Relaxed point defects in Sc2Co3Si4 (Cmce)

Each is one defect in a periodic cell, named by the atoms that it adds and removes. Nearby atoms may have rearranged, and its site needn't be the most stable one. Unless it was free, the lattice is the bulk crystal's, which may come from another functional.

One interstitial H atom (Co18HSc12Si24, net moment 2.6 μB), relaxed in r2SCAN with the lattice free:
55
Lattice="-5.1628 -0.1018 6.7293 2.7077 6.8943 -13.4643 -0.2555 -13.6724 0.0097" pbc="T T T"
Si 1.431 5.957 -11.805
Co 1.185 -3.142 -11.646
Si 0.221 4.343 -10
Sc 0.022 -1.474 -9.428
Co 1.267 -3.645 -8.583
Si 1.142 -5.923 -8.436
Si 1.298 0.904 -8.426
Co -1.315 -3.696 -8.266
Co 1.389 3.19 -8.281
Sc -0.105 -8.31 -7.425
Si 0.097 -2.496 -6.876
Si -2.354 4.283 -6.866
Co -0.001 -0.005 -6.762
Si -0.101 2.485 -6.631
Sc -0.153 -5.391 -6.054
Sc -2.61 1.403 -6.058
H -2.735 -2.466 -5.609
Co -1.399 -3.22 -5.231
Si -1.236 -0.907 -5.062
Si -1.424 -7.768 -5.049
Co -1.272 3.623 -4.9
Sc -2.744 -5.443 -4.064
Sc -0.019 1.466 -4.06
Si -0.235 -4.364 -3.488
Si -2.681 2.425 -3.504
Co -0.146 -6.844 -3.377
Co -2.58 -0.081 -3.403
Si -0.033 -9.338 -3.253
Si -2.474 -2.564 -3.215
Sc -2.687 -8.361 -2.695
Sc 0.029 -1.477 -2.692
Co -1.443 -10.539 -1.847
Si -1.432 -5.977 -1.683
Si -1.31 0.842 -1.714
Co -1.311 -3.702 -1.516
Sc -0.109 -8.291 -0.709
Sc -2.557 -1.525 -0.685
Si -2.642 -9.38 -0.152
Co -2.733 -6.891 -0.028
Co 0.002 -0.03 -0.027
Si -0.335 -11.273 0.072
Si -2.817 -4.408 0.111
Sc -2.607 1.407 0.659
Co -4.102 -10.099 1.511
Co -1.404 -3.219 1.503
Si -3.997 -7.811 1.673
Si -1.492 -7.702 1.695
Si -3.874 -0.974 1.677
Co -3.996 -3.26 1.832
Sc -2.75 -5.413 2.685
Si -2.931 -11.247 3.235
Co -2.576 -0.061 3.336
Co -3.896 -3.748 4.867
Si -4.127 -12.878 5.044
Si -4.017 -6.028 5.029
